Relaxed structures from a DFT study of Sn(NMe2)4 adsorbed on bare TiN(100)

They can include metastable forms and reference structures, such as a clean host or a free molecule. Learned potentials proposed many of the starting structures, and made any amorphous part.

A slab (C8H24N56SnTi52), relaxed in vdW-DF2 with the first 52 atoms held:
141
Lattice="11.0371 0 0 0 11.0371 0 0 0 30.744" pbc="T T F"
N 0 0 5.124
Ti 2.122 0.424 5.124
N 4.245 0.849 5.124
Ti 6.367 1.274 5.124
N 8.491 1.698 5.124
Ti 10.613 2.122 5.124
N 1.698 2.547 5.124
Ti 3.821 2.972 5.124
N 5.943 3.396 5.124
Ti 8.065 3.821 5.124
N 10.188 4.245 5.124
Ti 1.274 4.67 5.124
N 3.396 5.094 5.124
Ti 5.519 5.519 5.124
N 7.641 5.943 5.124
Ti 9.763 6.367 5.124
N 0.849 6.792 5.124
Ti 2.972 7.217 5.124
N 5.094 7.641 5.124
Ti 7.217 8.065 5.124
N 9.339 8.491 5.124
Ti 0.424 8.915 5.124
N 2.547 9.339 5.124
Ti 4.67 9.763 5.124
N 6.792 10.188 5.124
Ti 8.915 10.613 5.124
Ti 0 0 7.288
N 2.122 0.424 7.288
Ti 4.245 0.849 7.288
N 6.367 1.274 7.288
Ti 8.491 1.698 7.288
N 10.613 2.122 7.288
Ti 1.698 2.547 7.288
N 3.821 2.972 7.288
Ti 5.943 3.396 7.288
N 8.065 3.821 7.288
Ti 10.188 4.245 7.288
N 1.274 4.67 7.288
Ti 3.396 5.094 7.288
N 5.519 5.519 7.288
Ti 7.641 5.943 7.288
N 9.763 6.367 7.288
Ti 0.849 6.792 7.288
N 2.972 7.217 7.288
Ti 5.094 7.641 7.288
N 7.217 8.065 7.288
Ti 9.339 8.491 7.288
N 0.424 8.915 7.288
Ti 2.547 9.339 7.288
N 4.67 9.763 7.288
Ti 6.792 10.188 7.288
N 8.915 10.613 7.288
Ti 9.773 6.357 9.438
Ti 2.977 7.183 9.444
Ti 7.218 8.061 9.437
Ti 0.425 8.918 9.443
N 0.006 0.005 9.478
Ti 2.154 0.44 9.457
N 4.249 0.858 9.498
Ti 6.359 1.289 9.489
N 8.482 1.698 9.492
Ti 10.582 2.118 9.458
N 1.7 2.547 9.48
Ti 3.84 2.978 9.487
N 5.942 3.395 9.468
Ti 8.048 3.781 9.472
N 10.193 4.24 9.478
Ti 1.331 4.674 9.456
N 3.397 5.088 9.478
Ti 5.467 5.492 9.46
N 7.635 5.934 9.481
N 0.85 6.79 9.472
N 5.094 7.642 9.468
N 9.338 8.493 9.472
N 2.549 9.338 9.477
Ti 4.661 9.796 9.454
N 6.789 10.19 9.468
Ti 8.904 10.648 9.455
Ti 1.709 2.538 11.504
Ti 10.177 4.239 11.5
Ti 7.663 5.963 11.5
Ti 0.837 6.802 11.501
Ti 5.094 7.629 11.489
Ti 9.341 8.488 11.499
Ti 2.541 9.348 11.501
Ti 6.797 10.16 11.491
Ti 0.005 11.033 11.505
N 6.375 1.25 11.604
N 10.618 2.121 11.646
N 3.809 2.977 11.625
Ti 5.928 3.454 11.555
N 8.072 3.836 11.63
N 1.274 4.67 11.634
N 5.507 5.535 11.636
N 9.766 6.366 11.648
N 2.965 7.237 11.603
N 7.219 8.062 11.648
N 0.424 8.912 11.645
N 4.672 9.75 11.62
N 8.92 10.595 11.625
N 2.119 0.417 11.654
Ti 4.26 0.814 11.719
Ti 8.494 1.678 11.713
Ti 3.353 5.115 11.936
N 3.263 5.298 13.923
N 4.47 0.854 14.019
N 8.313 1.66 14.01
H 5.071 6.387 14.124
H 9.037 3.653 14.246
H 3.061 2.424 14.288
H 1.467 4.223 14.267
H 5.661 10.133 14.26
H 7.878 10.625 14.291
Sn 6.129 2.555 14.395
H 3.925 9.855 14.412
H 2.383 0.794 14.503
H 10.271 2.393 14.474
H 9.587 11.031 14.464
C 4.106 6.276 14.624
C 4.733 10.567 14.641
C 8.565 0.35 14.666
C 3.262 1.427 14.684
C 9.22 2.655 14.657
H 3.62 7.268 14.673
C 2.1 4.963 14.757
H 1.476 5.853 14.96
H 9.056 2.701 15.741
H 2.413 4.562 15.733
H 4.303 5.964 15.659
H 4.807 10.638 15.732
H 8.451 0.418 15.755
H 3.397 1.514 15.771
N 6.272 2.525 16.535
H 5.933 4.612 16.579
H 6.534 0.455 16.889
C 5.837 3.74 17.232
C 6.182 1.35 17.403
H 4.789 3.693 17.579
H 5.155 1.152 17.76
H 6.462 3.922 18.119
H 6.809 1.485 18.299

A slab (C8H24N56SnTi52), relaxed in rev-vdW-DF2 with the first 52 atoms held:
141
Lattice="10.7851 0 0 0 10.7851 0 0 0 30.042" pbc="T T F"
N 0 0 5.007
Ti 2.074 0.415 5.007
N 4.148 0.829 5.007
Ti 6.222 1.245 5.007
N 8.297 1.659 5.007
Ti 10.37 2.074 5.007
N 1.659 2.489 5.007
Ti 3.733 2.904 5.007
N 5.807 3.319 5.007
Ti 7.881 3.733 5.007
N 9.955 4.148 5.007
Ti 1.245 4.563 5.007
N 3.319 4.978 5.007
Ti 5.393 5.393 5.007
N 7.466 5.807 5.007
Ti 9.54 6.222 5.007
N 0.829 6.637 5.007
Ti 2.904 7.052 5.007
N 4.978 7.466 5.007
Ti 7.052 7.881 5.007
N 9.126 8.297 5.007
Ti 0.415 8.711 5.007
N 2.489 9.126 5.007
Ti 4.563 9.54 5.007
N 6.637 9.955 5.007
Ti 8.711 10.37 5.007
Ti 0 0 7.122
N 2.074 0.415 7.122
Ti 4.148 0.829 7.122
N 6.222 1.245 7.122
Ti 8.297 1.659 7.122
N 10.37 2.074 7.122
Ti 1.659 2.489 7.122
N 3.733 2.904 7.122
Ti 5.807 3.319 7.122
N 7.881 3.733 7.122
Ti 9.955 4.148 7.122
N 1.245 4.563 7.122
Ti 3.319 4.978 7.122
N 5.393 5.393 7.122
Ti 7.466 5.807 7.122
N 9.54 6.222 7.122
Ti 0.829 6.637 7.122
N 2.904 7.052 7.122
Ti 4.978 7.466 7.122
N 7.052 7.881 7.122
Ti 9.126 8.297 7.122
N 0.415 8.711 7.122
Ti 2.489 9.126 7.122
N 4.563 9.54 7.122
Ti 6.637 9.955 7.122
N 8.711 10.37 7.122
Ti 2.045 0.407 9.236
N 4.146 0.831 9.246
Ti 6.228 1.283 9.237
N 8.294 1.66 9.237
Ti 10.348 2.071 9.249
N 1.659 2.487 9.247
Ti 3.764 2.907 9.219
Ti 1.224 4.557 9.232
N 3.317 4.976 9.246
Ti 5.408 5.359 9.235
Ti 9.547 6.198 9.242
Ti 2.905 7.055 9.229
N 4.983 7.46 9.25
Ti 7.055 7.878 9.23
Ti 0.412 8.729 9.239
N 2.487 9.127 9.25
Ti 4.56 9.544 9.226
Ti 8.731 10.389 9.245
N 10.781 0.005 9.266
N 5.812 3.32 9.274
Ti 7.881 3.723 9.253
N 9.951 4.141 9.272
N 7.473 5.803 9.254
N 0.829 6.639 9.251
N 9.127 8.295 9.251
N 6.64 9.963 9.253
Ti 4.152 0.831 11.232
Ti 1.667 2.488 11.222
Ti 3.313 4.983 11.228
Ti 7.48 5.808 11.244
Ti 0.832 6.637 11.24
Ti 4.979 7.473 11.236
Ti 9.126 8.3 11.241
Ti 2.496 9.125 11.243
Ti 6.633 9.94 11.235
Ti 8.255 1.649 11.282
N 10.387 2.074 11.344
N 3.709 2.899 11.34
Ti 0.008 0 11.404
N 2.086 0.417 11.365
N 6.21 1.241 11.37
N 7.881 3.743 11.358
Ti 9.982 4.148 11.408
N 1.259 4.566 11.364
N 5.392 5.401 11.371
N 9.547 6.228 11.396
N 2.908 7.052 11.393
N 7.052 7.88 11.397
N 0.423 8.706 11.389
N 4.563 9.54 11.396
N 8.702 10.357 11.368
Ti 5.787 3.333 11.566
N 5.553 3.329 13.545
N 10.722 0.167 13.652
H 5.343 1.237 13.736
N 10.016 3.929 13.665
H 1.315 3.57 13.924
H 7.994 4.512 13.909
H 5.766 5.399 13.917
H 9.102 9.593 13.852
H 1.699 1.318 13.954
Sn 9.146 1.817 13.972
H 0.842 5.275 14.047
H 3.85 2.179 14.096
H 9.185 5.842 14.115
H 10.725 8.869 14.098
H 1.935 10.351 14.111
C 4.964 2.172 14.183
C 1.224 0.394 14.316
C 0.521 4.24 14.29
C 5.278 4.51 14.338
C 8.988 4.77 14.307
C 10.106 9.769 14.278
H 4.182 4.731 14.392
H 5.192 2.138 15.267
H 1.109 0.463 15.414
H 0.477 4.162 15.39
H 5.622 4.385 15.385
H 8.963 4.622 15.406
H 9.989 9.904 15.37
H 7.137 1.157 16.027
N 9.174 1.697 16.062
H 0.381 2.263 16.469
C 7.89 1.565 16.719
C 10.186 2.203 16.96
H 7.496 2.53 17.113
H 9.948 3.213 17.366
H 7.957 0.87 17.583
H 10.3 1.532 17.839

A slab (C8H24N56SnTi52), relaxed in vdW-DF2 with the first 52 atoms held:
141
Lattice="11.0371 0 0 0 11.0371 0 0 0 30.744" pbc="T T F"
N 0 0 5.124
Ti 2.122 0.424 5.124
N 4.245 0.849 5.124
Ti 6.367 1.274 5.124
N 8.491 1.698 5.124
Ti 10.613 2.122 5.124
N 1.698 2.547 5.124
Ti 3.821 2.972 5.124
N 5.943 3.396 5.124
Ti 8.065 3.821 5.124
N 10.188 4.245 5.124
Ti 1.274 4.67 5.124
N 3.396 5.094 5.124
Ti 5.519 5.519 5.124
N 7.641 5.943 5.124
Ti 9.763 6.367 5.124
N 0.849 6.792 5.124
Ti 2.972 7.217 5.124
N 5.094 7.641 5.124
Ti 7.217 8.065 5.124
N 9.339 8.491 5.124
Ti 0.424 8.915 5.124
N 2.547 9.339 5.124
Ti 4.67 9.763 5.124
N 6.792 10.188 5.124
Ti 8.915 10.613 5.124
Ti 0 0 7.288
N 2.122 0.424 7.288
Ti 4.245 0.849 7.288
N 6.367 1.274 7.288
Ti 8.491 1.698 7.288
N 10.613 2.122 7.288
Ti 1.698 2.547 7.288
N 3.821 2.972 7.288
Ti 5.943 3.396 7.288
N 8.065 3.821 7.288
Ti 10.188 4.245 7.288
N 1.274 4.67 7.288
Ti 3.396 5.094 7.288
N 5.519 5.519 7.288
Ti 7.641 5.943 7.288
N 9.763 6.367 7.288
Ti 0.849 6.792 7.288
N 2.972 7.217 7.288
Ti 5.094 7.641 7.288
N 7.217 8.065 7.288
Ti 9.339 8.491 7.288
N 0.424 8.915 7.288
Ti 2.547 9.339 7.288
N 4.67 9.763 7.288
Ti 6.792 10.188 7.288
N 8.915 10.613 7.288
Ti 3.865 2.977 9.436
Ti 1.245 4.659 9.45
Ti 2.974 7.221 9.443
Ti 7.22 8.059 9.444
Ti 4.665 9.77 9.438
N 11.031 0.007 9.491
Ti 2.079 0.414 9.457
N 4.244 0.85 9.469
Ti 6.377 1.33 9.459
N 8.488 1.7 9.469
Ti 10.585 2.124 9.482
N 1.7 2.545 9.47
N 5.949 3.398 9.478
Ti 8.064 3.808 9.492
N 10.184 4.237 9.497
N 3.394 5.093 9.47
Ti 5.54 5.47 9.454
N 7.649 5.938 9.479
Ti 9.772 6.332 9.462
N 0.848 6.794 9.476
N 5.1 7.633 9.477
N 9.339 8.488 9.477
Ti 0.419 8.94 9.458
N 2.545 9.341 9.474
N 6.796 10.196 9.482
Ti 8.945 10.639 9.472
Ti 4.258 0.848 11.49
Ti 1.714 2.542 11.482
Ti 3.385 5.102 11.489
Ti 7.658 5.938 11.509
Ti 0.85 6.799 11.504
Ti 5.094 7.649 11.502
Ti 9.335 8.493 11.505
Ti 2.557 9.338 11.508
Ti 6.789 10.162 11.5
N 2.137 0.428 11.621
N 6.351 1.277 11.637
Ti 8.432 1.696 11.556
N 10.635 2.125 11.604
N 3.803 2.966 11.602
N 8.056 3.832 11.627
N 1.29 4.674 11.62
N 5.517 5.519 11.634
N 2.977 7.217 11.645
N 0.432 8.911 11.646
N 4.67 9.762 11.647
N 8.902 10.6 11.631
Ti 0.008 0.003 11.712
Ti 10.241 4.246 11.72
N 9.77 6.373 11.654
N 7.215 8.064 11.65
Ti 5.898 3.425 11.937
N 5.695 3.435 13.924
N 10.987 0.16 14.012
N 10.315 4.029 14.014
H 5.314 1.357 14.112
H 1.344 3.53 14.233
H 9.382 9.808 14.239
H 1.73 1.302 14.305
H 8.351 4.788 14.311
H 6.055 5.495 14.271
Sn 9.349 1.86 14.405
H 0.999 5.252 14.4
H 1.963 10.595 14.443
H 9.636 5.996 14.53
H 10.999 9.101 14.454
C 5.087 2.296 14.624
C 0.617 4.245 14.626
C 10.381 9.988 14.648
C 1.266 0.382 14.666
H 3.988 2.402 14.692
C 9.358 4.947 14.7
C 5.599 4.636 14.764
H 4.547 4.897 14.981
H 5.465 2.211 15.652
H 0.586 4.14 15.716
H 6.098 4.486 15.733
H 10.284 10.113 15.734
H 1.169 0.442 15.757
H 9.335 4.776 15.786
N 9.447 1.768 16.545
H 7.356 1.452 16.62
H 0.461 2.183 16.867
C 8.165 1.82 17.257
C 10.546 2.23 17.395
H 7.893 2.839 17.592
H 10.41 3.267 17.753
H 8.194 1.184 18.155
H 10.633 1.595 18.291
